Relaxed structures from a DFT study of As on Ga's site at the antiphase boundary on (110) in GaAs (F-43m); after sliding sideways from the ideal structure

They can include metastable forms, forms that only their symmetry keeps from distorting, and reference structures, such as a clean host or a free molecule. Many lattices were held, and may come from another functional. Learned potentials proposed many of the starting structures, and made any amorphous part.

A periodic cell with the fault and a point defect at one site (109 As and 107 Ga atoms), relaxed in r2SCAN:
216
Lattice="0 11.3437 0 -12.0318 0 0 0 0 36.1827" pbc="T T T"
Ga -10.025 3.037 0.862
As -8.013 4.435 0.92
As -4.01 4.433 0.945
As -0.007 4.435 0.92
Ga -10.026 8.693 0.941
Ga -6.002 8.69 0.939
Ga -2.017 8.69 0.938
As -8.015 10.099 0.933
As -4.01 10.117 0.93
As -0.004 10.099 0.933
Ga -6.011 3.009 0.952
Ga -2.009 3.01 0.951
As -10.026 1.568 2.806
Ga -8.014 0.166 2.934
Ga -4.01 0.163 2.949
Ga -0.007 0.167 2.934
Ga -8.014 5.886 2.891
Ga -0.005 5.885 2.891
As -6.014 1.587 2.966
As -2.006 1.588 2.966
Ga -4.009 5.844 2.95
As -10.026 7.284 2.959
As -6.004 7.283 2.959
As -2.015 7.283 2.959
As -7.959 4.522 4.906
As -0.061 4.521 4.907
As -10.025 2.999 4.963
Ga -6.015 3.013 4.975
Ga -2.006 3.014 4.975
As -4.011 4.429 4.954
Ga -10.027 8.706 4.979
Ga -6.027 8.699 4.983
Ga -1.994 8.699 4.983
As -12.024 10.127 4.962
As -8.029 10.126 4.961
As -4.01 10.102 4.957
As -10.027 7.179 6.949
As -6.026 1.493 6.952
As -1.995 1.494 6.952
As -6.025 7.158 6.95
As -1.997 7.159 6.95
Ga -8.007 0.001 7.108
Ga -4.011 0.046 7.056
Ga -0.015 0.002 7.108
As -10.027 1.406 7.146
Ga -12.016 5.706 7.068
Ga -8.038 5.705 7.068
Ga -4.011 5.711 7.055
Ga -12.017 4.188 8.962
Ga -8.039 4.188 8.962
Ga -4.012 4.209 8.951
Ga -7.997 9.845 8.979
Ga -0.025 9.844 8.979
Ga -4.012 9.879 8.951
As -6.018 2.752 9.056
As -2.006 2.752 9.057
As -10.027 8.422 9.064
As -5.996 8.398 9.074
As -2.027 8.398 9.074
As -10.028 2.726 9.174
Ga -6.019 1.228 11.028
Ga -2.006 1.228 11.028
Ga -10.029 6.896 11.029
Ga -6.007 6.885 11.039
Ga -2.019 6.884 11.038
Ga -10.028 1.216 11.107
As -8.022 5.488 11.053
As -4.013 5.467 11.065
As -0.004 5.487 11.053
As -8.02 11.156 11.062
As -4.013 11.163 11.05
As -0.004 11.156 11.062
As -6.022 2.664 13.032
As -2.004 2.664 13.031
As -10.029 8.341 13.027
As -6.015 8.336 13.032
As -2.012 8.336 13.031
As -10.029 2.672 13.082
Ga -8.023 4.087 13.06
Ga -4.013 4.072 13.065
Ga -0.003 4.086 13.06
Ga -8.019 9.753 13.06
Ga -4.013 9.758 13.054
Ga -0.007 9.753 13.06
Ga -6.021 1.246 15.043
Ga -2.005 1.246 15.043
Ga -10.029 6.923 15.04
Ga -6.016 6.921 15.045
Ga -2.011 6.922 15.045
Ga -10.029 1.249 15.075
As -8.023 5.508 15.055
As -4.013 5.502 15.056
As -0.004 5.508 15.054
As -8.025 11.173 15.059
As -4.013 11.177 15.052
As -0.002 11.173 15.058
As -10.029 2.672 17.073
As -6.019 2.669 17.05
As -2.007 2.669 17.051
Ga -8.023 4.088 17.052
Ga -4.013 4.085 17.052
Ga -0.003 4.088 17.051
As -10.029 8.34 17.052
As -6.016 8.341 17.054
As -2.01 8.341 17.054
Ga -8.023 9.756 17.054
Ga -4.013 9.76 17.051
Ga -0.003 9.757 17.053
As -8.022 5.509 19.049
As -4.013 5.507 19.049
As -0.003 5.508 19.048
As -4.012 11.182 19.047
Ga -10.029 1.252 19.073
Ga -6.019 1.253 19.06
Ga -2.006 1.253 19.06
Ga -10.029 6.923 19.06
Ga -6.017 6.924 19.062
Ga -2.008 6.924 19.062
As -8.023 11.179 19.05
As -0.002 11.178 19.05
Ga -8.022 4.091 21.044
Ga -4.012 4.09 21.044
Ga -0.002 4.091 21.044
Ga -8.022 9.762 21.044
Ga -4.012 9.764 21.043
Ga -0.002 9.761 21.045
As -10.028 2.676 21.078
As -6.018 2.674 21.071
As -2.007 2.674 21.071
As -10.028 8.346 21.07
As -6.016 8.346 21.072
As -2.008 8.346 21.071
As -8.022 5.498 23.043
As -4.012 5.496 23.044
As -0.002 5.499 23.043
As -8.022 11.168 23.044
As -4.012 11.169 23.043
As -0.001 11.169 23.044
Ga -10.027 1.234 23.071
Ga -6.017 1.234 23.068
Ga -2.006 1.235 23.069
Ga -10.028 6.908 23.068
Ga -6.016 6.907 23.069
Ga -2.008 6.907 23.069
As -10.027 2.76 25.029
As -6.017 2.759 25.031
As -2.006 2.759 25.032
As -10.027 8.431 25.032
As -6.016 8.431 25.032
As -2.007 8.431 25.032
Ga -8.022 4.215 25.138
Ga -4.012 4.214 25.14
Ga -0.001 4.215 25.138
Ga -8.021 9.886 25.14
Ga -4.012 9.887 25.139
Ga -0.001 9.885 25.139
Ga -8.021 0.047 27.027
Ga -4.011 0.048 27.026
Ga -0.001 0.047 27.026
Ga -8.021 5.719 27.025
Ga -4.011 5.718 27.027
Ga -0.001 5.719 27.025
As -10.027 1.502 27.129
As -6.017 1.503 27.135
As -2.006 1.502 27.135
As -10.027 7.174 27.134
As -6.016 7.174 27.134
As -2.007 7.174 27.134
Ga -10.026 3.028 29.084
Ga -6.016 3.027 29.097
Ga -2.005 3.027 29.097
As -8.021 4.438 29.121
As -4.01 4.436 29.125
As 0 4.438 29.121
Ga -10.026 8.699 29.097
Ga -6.014 8.698 29.096
Ga -2.007 8.699 29.095
As -8.02 10.107 29.123
As -4.011 10.11 29.123
As -0.001 10.107 29.123
Ga -8.019 0.17 31.121
Ga -4.009 0.173 31.122
Ga 0 0.17 31.121
As -10.026 1.585 31.075
As -6.016 1.588 31.097
As -2.004 1.588 31.097
Ga -8.02 5.847 31.118
Ga -4.009 5.843 31.123
Ga 0 5.847 31.118
As -10.026 7.262 31.097
As -6.014 7.261 31.095
As -2.006 7.262 31.095
Ga -10.025 3.011 33.072
Ga -6.016 3.012 33.105
Ga -2.002 3.013 33.105
As -12.03 4.43 33.112
As -8.02 4.43 33.112
As -4.009 4.425 33.121
Ga -10.025 8.684 33.108
Ga -6.012 8.683 33.104
Ga -2.007 8.684 33.104
As -8.018 10.098 33.121
As -4.009 10.103 33.121
As -0.001 10.099 33.121
Ga -8.018 0.178 35.117
Ga -4.009 0.186 35.114
Ga -0.001 0.178 35.117
As -10.025 1.593 35.07
As -6.016 1.6 35.118
As -2.003 1.599 35.118
Ga -4.01 5.843 35.119
Ga -8.015 5.853 35.106
Ga -0.004 5.853 35.106
As -10.026 7.266 35.118
As -6.009 7.267 35.115
As -2.01 7.267 35.114

A periodic cell with the fault and a point defect at one site (109 As and 107 Ga atoms), relaxed in r2SCAN:
216
Lattice="0 11.3437 0 -12.0318 0 0 0 0 36.1827" pbc="T T T"
Ga -1.956 3.027 0.915
As -11.977 4.411 0.949
Ga -2.031 8.611 0.899
As -12.024 10.03 0.867
As -4.009 10.091 0.946
Ga -6.015 3.007 0.963
As -8.014 4.422 0.951
As -3.994 4.404 0.953
Ga -9.959 8.663 0.988
Ga -6.016 8.681 0.962
As -8.003 10.121 0.979
Ga -9.982 2.944 1.084
Ga -4.095 0.191 2.949
Ga -7.99 5.832 2.949
Ga -3.997 5.829 2.948
Ga -0.009 5.822 2.948
As -1.098 10.726 2.945
Ga -8.135 0.267 2.95
As -10.245 1.451 2.983
As -6.078 1.6 2.976
As -2.073 1.638 2.976
As -10.016 7.231 2.978
As -5.997 7.26 2.976
As -2 7.25 2.971
Ga -9.97 2.977 4.854
As -3.985 4.415 4.946
As -8.003 10.137 4.924
Ga -6.009 3.028 4.975
Ga -1.946 3.046 5.028
As -11.972 4.429 4.953
As -8.002 4.444 4.955
Ga -2.027 8.638 5.031
Ga -9.961 8.688 4.953
Ga -6.016 8.704 4.976
As -12.023 10.057 5.031
As -4.009 10.108 4.955
As -10 1.539 6.917
As -6.018 1.502 6.944
As -10.028 7.184 6.94
As -6.017 7.175 6.941
Ga -8.028 0.042 7.043
As -2.009 1.502 6.964
Ga -12.014 5.704 7.049
Ga -8.021 5.721 7.047
As -2.018 7.12 6.982
Ga -4.022 0.04 7.053
Ga -12.002 0.108 7.073
Ga -4.033 5.688 7.057
Ga -12.014 4.214 8.947
Ga -8.02 4.223 8.944
Ga -12.018 9.877 8.926
Ga -8.008 9.892 8.938
Ga -4.002 9.887 8.946
As -10.014 2.757 9.046
Ga -4.023 4.203 8.953
As -10.012 8.433 9.046
As -6.006 8.43 9.048
As -6.023 2.751 9.054
As -2 2.77 9.059
As -1.997 8.428 9.051
Ga -10.019 1.236 11.011
Ga -6.016 1.234 11.02
Ga -2 1.24 11.018
As -12.025 5.5 11.043
As -8.015 5.503 11.043
As -4.004 5.502 11.041
Ga -10.021 6.911 11.017
Ga -6.01 6.913 11.018
Ga -1.997 6.913 11.022
As -12.027 11.17 11.027
As -8.017 11.165 11.043
As -4.005 11.172 11.043
As -10.021 2.677 13.014
As -6.011 2.679 13.017
As -1.999 2.68 13.019
Ga -12.025 4.096 13.045
Ga -8.017 4.096 13.043
Ga -4.005 4.098 13.044
As -10.022 8.351 13.018
As -6.01 8.351 13.019
As -2 8.352 13.021
Ga -12.026 9.77 13.037
Ga -8.016 9.766 13.046
Ga -4.006 9.769 13.046
Ga -10.021 1.261 15.03
Ga -6.011 1.261 15.031
Ga -2 1.261 15.032
As -12.027 5.514 15.044
As -8.017 5.514 15.042
As -4.005 5.514 15.043
Ga -10.022 6.932 15.032
Ga -6.011 6.931 15.031
Ga -1.999 6.932 15.034
As -12.026 11.187 15.038
As -8.016 11.187 15.043
As -4.005 11.187 15.044
As -10.021 2.678 17.043
As -6.011 2.679 17.042
As -2 2.678 17.043
Ga -12.026 4.097 17.044
Ga -8.016 4.097 17.043
Ga -4.005 4.097 17.043
As -6.011 8.35 17.042
As -10.021 8.351 17.042
As -2 8.351 17.044
Ga -12.026 9.769 17.04
Ga -8.016 9.769 17.043
Ga -4.006 9.769 17.043
As -12.027 5.516 19.042
As -8.016 5.515 19.042
As -4.006 5.515 19.042
As -12.027 11.187 19.04
As -8.016 11.187 19.042
As -4.006 11.187 19.042
Ga -10.021 1.261 19.054
Ga -6.011 1.261 19.053
Ga -2.001 1.261 19.055
Ga -10.022 6.933 19.054
Ga -6.011 6.933 19.053
Ga -2 6.933 19.055
Ga -12.027 4.098 21.041
Ga -8.017 4.097 21.041
Ga -4.006 4.097 21.04
Ga -12.027 9.77 21.04
Ga -8.017 9.769 21.04
Ga -4.007 9.769 21.041
As -10.022 2.68 21.068
As -6.012 2.68 21.067
As -2 2.68 21.067
As -10.022 8.352 21.067
As -6.011 8.351 21.067
As -2 8.353 21.067
As -12.027 5.501 23.044
As -8.017 5.499 23.044
As -4.005 5.5 23.043
As -12.027 11.172 23.044
As -8.017 11.171 23.043
As -4.006 11.172 23.043
Ga -10.022 1.239 23.069
Ga -6.012 1.239 23.067
Ga -2 1.24 23.068
Ga -10.022 6.911 23.068
Ga -6.011 6.91 23.068
Ga -2 6.912 23.067
As -10.022 2.759 25.037
As -6.011 2.759 25.035
As -2.001 2.76 25.035
As -10.021 8.431 25.036
As -6.011 8.431 25.035
As -2.001 8.432 25.034
Ga -12.027 4.215 25.141
Ga -8.016 4.216 25.142
Ga -4.006 4.215 25.141
Ga -12.027 9.887 25.143
Ga -8.016 9.888 25.142
Ga -4.006 9.888 25.141
Ga -12.026 0.044 27.035
Ga -8.016 0.044 27.033
Ga -4.006 0.045 27.032
Ga -12.027 5.715 27.032
Ga -8.017 5.715 27.034
Ga -4.006 5.716 27.032
As -10.021 1.5 27.141
As -6.011 1.501 27.139
As -2 1.5 27.138
As -10.022 7.171 27.139
As -6.011 7.171 27.138
As -2 7.172 27.136
Ga -10.022 3.018 29.112
Ga -6.012 3.021 29.107
Ga -2 3.021 29.105
As -12.026 4.431 29.131
As -8.018 4.432 29.133
As -4.006 4.431 29.129
Ga -10.022 8.691 29.107
Ga -6.011 8.692 29.106
Ga -2.001 8.692 29.102
As -12.027 10.103 29.135
As -8.017 10.101 29.129
As -4.006 10.104 29.129
Ga -12.027 0.162 31.139
Ga -8.019 0.157 31.133
Ga -4.007 0.163 31.132
As -10.021 1.578 31.114
As -6.016 1.575 31.103
As -2.001 1.579 31.104
Ga -12.026 5.834 31.133
Ga -8.017 5.835 31.135
Ga -4.008 5.835 31.131
As -10.023 7.254 31.11
As -6.012 7.252 31.105
As -1.999 7.252 31.1
Ga -10.015 2.997 33.131
Ga -6.021 2.989 33.118
Ga -2 3.006 33.111
As -12.02 4.413 33.129
As -8.017 4.421 33.134
As -4.018 4.403 33.12
Ga -10.017 8.676 33.123
Ga -6.01 8.666 33.122
Ga -2.003 8.669 33.112
As -12.026 10.09 33.148
As -8.012 10.088 33.134
As -4.006 10.087 33.13
Ga -12.01 0.226 35.112
Ga -8.027 0.157 35.137
Ga -4.023 0.158 35.13
As -6.02 1.582 35.135
As -2.013 1.583 35.119
Ga -12.017 5.823 35.134
Ga -8.023 5.836 35.14
Ga -4.028 5.808 35.121
As -2.018 7.202 35.085
As -10.027 7.266 35.138
As -6.017 7.252 35.136
As -10.002 1.614 35.164

A periodic cell with the fault and a point defect at one site (109 As and 107 Ga atoms), relaxed in r2SCAN:
216
Lattice="0 11.3437 0 -12.0318 0 0 0 0 36.1827" pbc="T T T"
As 0 10.001 0.833
Ga -10.013 3.029 0.936
Ga -2.017 3.028 0.937
As -8.007 4.434 0.933
As -4.024 4.433 0.934
As 0 4.425 0.944
Ga -10.005 8.642 0.941
Ga -2.027 8.642 0.942
As -8.023 10.089 0.946
As -4.009 10.089 0.946
Ga -6.015 2.998 0.959
Ga -6.016 8.672 0.957
Ga -8.004 0.159 2.949
Ga -4.026 0.158 2.949
Ga -8.018 5.834 2.947
Ga -4.013 5.834 2.947
Ga 0 5.836 2.948
As -12.03 0.165 2.95
As -6.015 1.578 2.975
As -9.913 1.677 2.976
As -2.115 1.674 2.976
As -10.025 7.25 2.975
As -6.015 7.258 2.976
As -2.007 7.251 2.975
Ga -6.015 3.015 4.98
Ga -10.009 3.053 5.001
Ga -2.02 3.051 5.002
As -8.004 4.449 4.967
As -4.026 4.448 4.967
As 0 4.439 4.956
Ga -10.008 8.662 4.998
Ga -6.016 8.695 4.982
Ga -2.024 8.662 4.998
As -8.025 10.104 4.956
As -4.007 10.104 4.956
As 0 10.021 5.073
As -6.015 1.496 6.95
As -10.024 1.506 6.952
As -2.006 1.506 6.953
As -10.013 7.151 6.966
As -6.016 7.187 6.963
As -2.019 7.15 6.966
Ga -8.023 0.043 7.056
Ga -4.008 0.043 7.056
Ga 0 0.057 7.101
Ga -7.999 5.713 7.074
Ga -4.032 5.712 7.074
Ga 0 5.712 7.06
Ga -8.012 4.205 8.956
Ga -4.02 4.205 8.956
Ga 0 4.211 8.951
Ga -8.023 9.891 8.952
Ga -4.008 9.891 8.952
Ga 0.001 9.884 8.971
As -6.016 2.742 9.062
As -10.025 2.759 9.06
As -2.007 2.759 9.06
As -10.024 8.429 9.056
As -6.016 8.444 9.066
As -2.007 8.429 9.056
Ga -10.028 1.237 11.027
Ga -6.016 1.228 11.028
Ga -2.004 1.238 11.027
As -8.02 5.499 11.048
As -4.012 5.499 11.048
As 0 5.5 11.046
Ga -10.026 6.91 11.024
Ga -6.016 6.912 11.025
Ga -2.006 6.91 11.024
As -8.025 11.169 11.052
As -4.006 11.169 11.052
As 0 11.169 11.066
As -10.027 2.68 13.024
As -6.016 2.677 13.022
As -2.005 2.68 13.025
Ga 0 4.098 13.049
As -10.027 8.347 13.027
As -6.016 8.35 13.026
As -2.004 8.347 13.026
Ga -8.02 4.096 13.05
Ga -4.011 4.096 13.05
Ga -8.023 9.764 13.052
Ga -4.009 9.764 13.052
Ga 0 9.766 13.062
Ga -10.027 1.259 15.036
Ga -6.016 1.258 15.035
Ga -2.005 1.259 15.037
As -8.021 5.513 15.049
As -4.011 5.513 15.049
As 0 5.513 15.049
Ga -10.026 6.929 15.038
Ga -6.016 6.93 15.037
Ga -2.006 6.929 15.038
As -8.022 11.185 15.048
As -4.01 11.185 15.048
As 0 11.186 15.056
As -10.026 2.677 17.047
As -6.016 2.676 17.045
As -2.006 2.677 17.047
Ga -8.021 4.094 17.046
Ga -4.011 4.094 17.047
Ga 0 4.094 17.046
As -10.027 8.348 17.047
As -6.016 8.349 17.046
As -2.005 8.348 17.047
Ga -8.022 9.767 17.046
Ga -4.01 9.767 17.046
Ga 0 9.766 17.05
As -8.021 5.513 19.044
As -4.011 5.513 19.044
As 0 5.513 19.043
As -8.022 11.185 19.044
As -4.011 11.185 19.044
As 0 11.186 19.046
Ga -10.027 1.258 19.056
Ga -6.016 1.258 19.054
Ga -2.006 1.258 19.057
Ga -10.027 6.93 19.056
Ga -6.016 6.93 19.054
Ga -2.006 6.93 19.056
Ga -8.021 4.094 21.04
Ga -4.012 4.094 21.04
Ga 0 4.095 21.04
Ga -8.022 9.766 21.04
Ga -4.011 9.766 21.04
Ga 0 9.766 21.04
As -10.027 2.678 21.067
As -6.016 2.677 21.067
As -2.006 2.678 21.068
As -10.027 8.349 21.067
As -6.016 8.349 21.067
As -2.006 8.349 21.068
As -8.021 5.498 23.041
As -4.011 5.498 23.041
As 0 5.499 23.041
As -8.022 11.17 23.041
As -4.011 11.17 23.041
As 0 11.171 23.039
Ga -10.027 1.237 23.066
Ga -6.016 1.236 23.065
Ga -2.006 1.237 23.066
Ga -10.026 6.908 23.066
Ga -6.016 6.908 23.066
Ga -2.006 6.908 23.067
As -10.026 2.758 25.031
As -6.016 2.757 25.031
As -2.006 2.758 25.031
As -10.026 8.43 25.031
As -6.016 8.431 25.031
As -2.006 8.43 25.031
Ga -8.021 4.213 25.138
Ga -4.012 4.213 25.138
Ga 0 4.213 25.137
Ga -8.021 9.886 25.139
Ga -4.011 9.886 25.139
Ga 0 9.885 25.134
Ga -8.022 0.043 27.028
Ga -4.01 0.043 27.028
Ga 0 0.044 27.021
Ga -8.021 5.715 27.026
Ga -4.012 5.715 27.027
Ga 0 5.715 27.027
As -10.027 1.5 27.134
As -6.016 1.498 27.134
As -2.005 1.5 27.134
As -10.026 7.169 27.133
As -6.016 7.171 27.133
As -2.006 7.169 27.133
Ga -10.027 3.023 29.099
Ga -6.016 3.02 29.099
Ga -2.006 3.022 29.099
As -8.02 4.432 29.123
As -4.012 4.432 29.123
As 0 4.432 29.125
Ga -10.027 8.69 29.098
Ga -6.016 8.691 29.1
Ga -2.005 8.69 29.098
As -8.022 10.101 29.124
As -4.01 10.101 29.124
As 0 10.1 29.114
Ga -8.024 0.163 31.123
Ga -4.008 0.163 31.124
Ga 0 0.163 31.11
As -10.027 1.581 31.096
As -6.016 1.573 31.094
As -2.005 1.581 31.096
Ga -8.02 5.833 31.126
Ga -4.012 5.833 31.126
Ga 0 5.834 31.128
As -10.026 7.251 31.099
As -6.016 7.252 31.1
As -2.006 7.251 31.1
Ga -10.026 2.998 33.111
Ga -6.016 2.988 33.107
Ga -2.006 2.998 33.111
As -8.016 4.408 33.118
As -4.016 4.408 33.119
As 0 4.414 33.126
Ga -10.026 8.672 33.111
Ga -6.016 8.682 33.106
Ga -2.006 8.672 33.111
As -8.024 10.093 33.123
As -4.008 10.093 33.124
As 0 10.09 33.104
Ga -8.02 0.162 35.126
Ga -4.011 0.163 35.126
Ga 0 0.166 35.096
As -10.025 1.583 35.127
As -6.016 1.581 35.128
As -2.006 1.583 35.127
Ga -8.004 5.836 35.108
Ga -4.027 5.835 35.108
Ga 0 5.837 35.122
As -10.014 7.238 35.11
As -2.017 7.238 35.111
As -6.016 7.27 35.115

A periodic cell with the fault and a point defect at one site (109 As and 107 Ga atoms), relaxed in r2SCAN:
216
Lattice="0 11.3437 0 -12.0318 0 0 0 0 36.1827" pbc="T T T"
As -4.01 4.411 0.949
As -7.949 4.497 0.939
As -0.072 4.495 0.94
As -4.01 10.093 0.95
As -10.025 2.969 0.972
Ga -6.01 2.989 0.963
Ga -2.011 2.988 0.962
Ga -10.026 8.678 0.962
Ga -6.018 8.676 0.962
Ga -2.003 8.676 0.961
As -12.028 10.099 0.953
As -8.024 10.099 0.953
Ga -4.01 5.831 2.949
Ga -8.006 0.131 2.989
Ga -0.016 0.131 2.989
Ga -4.011 0.162 2.955
As -6.02 1.578 2.984
As -2.001 1.578 2.984
Ga -8.017 5.856 2.975
Ga -0.004 5.857 2.974
As -10.026 7.263 2.981
As -6.007 7.261 2.984
As -2.014 7.261 2.983
As -10.026 1.483 3.166
Ga -10.027 3.028 5.046
Ga -6.015 3.018 4.987
Ga -2.008 3.02 4.986
As -8.02 4.432 4.963
As -4.012 4.433 4.957
As -0.003 4.432 4.962
Ga -10.027 8.69 4.994
Ga -6 8.676 5.004
Ga -2.022 8.677 5.003
As -8.004 10.075 4.983
As -4.011 10.107 4.965
As -0.018 10.075 4.983
As -10.028 1.506 6.986
As -6.018 1.499 6.956
As -2.005 1.5 6.955
As -10.028 7.164 6.957
As -6.01 7.155 6.967
As -2.013 7.155 6.966
Ga -8.024 0.045 7.063
Ga -4.011 0.046 7.061
Ga 0 0.044 7.063
Ga -8.022 5.709 7.067
Ga -4.012 5.696 7.07
Ga -0.002 5.708 7.067
Ga -12.028 4.208 8.962
Ga -8.029 4.209 8.961
Ga -4.012 4.201 8.959
Ga -8.023 9.886 8.953
Ga -4.012 9.886 8.951
Ga -0.002 9.886 8.953
As -10.028 2.753 9.097
As -6.022 2.754 9.062
As -2.003 2.754 9.062
As -10.028 8.429 9.057
As -6.016 8.429 9.061
As -2.008 8.429 9.06
Ga -10.028 1.234 11.05
Ga -6.019 1.233 11.026
Ga -2.005 1.233 11.026
As -4.012 5.498 11.049
Ga -10.028 6.91 11.025
Ga -6.016 6.91 11.028
Ga -2.008 6.911 11.027
As -4.012 11.169 11.049
As -8.022 5.502 11.052
As -0.003 5.502 11.052
As -8.024 11.166 11.054
As -0.001 11.166 11.054
As -10.028 2.68 13.039
As -6.018 2.678 13.023
As -2.006 2.679 13.023
As -10.028 8.349 13.026
As -6.016 8.35 13.027
As -2.008 8.35 13.027
Ga -8.022 4.096 13.052
Ga -4.012 4.095 13.05
Ga -0.002 4.097 13.052
Ga -8.022 9.764 13.054
Ga -4.012 9.768 13.052
Ga -0.003 9.765 13.054
Ga -10.028 1.26 15.045
Ga -6.017 1.259 15.035
Ga -2.006 1.26 15.036
As -8.022 5.515 15.049
As -4.011 5.513 15.048
As -0.002 5.515 15.049
Ga -10.028 6.93 15.036
Ga -6.016 6.93 15.037
Ga -2.007 6.931 15.038
As -8.022 11.186 15.049
As -4.011 11.188 15.048
As -0.001 11.186 15.049
As -6.017 2.678 17.044
As -2.006 2.678 17.046
Ga -8.022 4.096 17.046
Ga -4.011 4.095 17.045
Ga -0.001 4.096 17.046
As -10.027 8.35 17.045
As -6.016 8.35 17.045
As -2.007 8.35 17.046
Ga -8.022 9.767 17.045
Ga -4.011 9.768 17.045
Ga -0.001 9.767 17.046
As -10.027 2.679 17.05
As -8.021 5.516 19.042
As -4.011 5.515 19.042
As -0.001 5.516 19.042
As -8.022 11.187 19.042
As -4.011 11.188 19.042
As -0.001 11.187 19.042
Ga -10.027 1.259 19.055
Ga -6.017 1.26 19.053
Ga -2.005 1.26 19.054
Ga -10.027 6.932 19.054
Ga -6.016 6.932 19.053
Ga -2.006 6.932 19.055
Ga -8.021 4.097 21.037
Ga -4.011 4.096 21.038
Ga 0 4.098 21.037
Ga -8.021 9.768 21.038
Ga -4.011 9.769 21.038
Ga -0.001 9.768 21.038
As -10.027 2.681 21.062
As -6.016 2.68 21.065
As -2.005 2.681 21.065
As -10.027 8.352 21.065
As -6.015 8.352 21.064
As -2.006 8.353 21.065
As -8.021 5.502 23.037
As -4.011 5.5 23.038
As -0.001 5.503 23.037
As -8.021 11.172 23.038
As -4.01 11.174 23.038
As 0 11.173 23.038
Ga -10.026 1.239 23.057
Ga -6.016 1.239 23.063
Ga -2.005 1.241 23.063
Ga -10.027 6.912 23.063
Ga -6.015 6.91 23.062
Ga -2.007 6.912 23.062
As -10.026 2.762 25.015
As -6.016 2.761 25.028
As -2.005 2.761 25.029
As -10.026 8.433 25.028
As -6.015 8.433 25.026
As -2.007 8.433 25.026
Ga -8.022 4.217 25.132
Ga -4.011 4.216 25.135
Ga 0.001 4.216 25.132
Ga -8.02 9.887 25.133
Ga -4.011 9.889 25.134
Ga -0.001 9.887 25.133
Ga -8.021 0.044 27.023
Ga -4.011 0.046 27.024
Ga 0 0.044 27.022
Ga -8.021 5.72 27.021
Ga -4.011 5.717 27.024
Ga 0 5.719 27.021
As -10.026 1.501 27.113
As -6.017 1.5 27.129
As -2.004 1.499 27.13
As -10.026 7.174 27.13
As -6.015 7.174 27.128
As -2.006 7.174 27.128
Ga -10.026 3.023 29.067
Ga -6.018 3.022 29.094
Ga -2.003 3.022 29.094
As -8.022 4.434 29.116
As -4.011 4.426 29.117
As 0.001 4.434 29.116
Ga -10.026 8.694 29.097
Ga -6.013 8.694 29.094
Ga -2.007 8.694 29.094
As -8.019 10.103 29.12
As -4.01 10.107 29.122
As -0.002 10.103 29.12
Ga -8.02 0.164 31.121
Ga -4.01 0.173 31.12
Ga -0.002 0.165 31.121
As -10.026 1.579 31.055
As -6.018 1.586 31.096
As -2.003 1.586 31.096
Ga -8.018 5.837 31.117
Ga -4.01 5.826 31.118
Ga -0.002 5.838 31.118
As -6.009 7.247 31.089
As -2.011 7.248 31.09
As -10.026 7.252 31.096
Ga -10.026 3.009 33.047
Ga -6.014 3.001 33.112
Ga -2.006 3.001 33.112
As -8.019 4.42 33.117
As -4.01 4.42 33.127
As -0.001 4.42 33.117
Ga -10.026 8.676 33.105
Ga -6.001 8.671 33.097
Ga -2.019 8.672 33.097
As -8.01 10.076 33.111
As -4.01 10.103 33.117
As -0.009 10.077 33.111
As -10.026 1.522 34.98
Ga -8.008 0.144 35.109
Ga -0.013 0.145 35.109
Ga -4.01 0.164 35.128
As -6.018 1.583 35.126
As -2.003 1.582 35.125
Ga -4.01 5.835 35.13
Ga -8.015 5.865 35.097
Ga -0.005 5.864 35.098
As -10.026 7.268 35.125
As -6.005 7.269 35.12
As -2.014 7.269 35.12
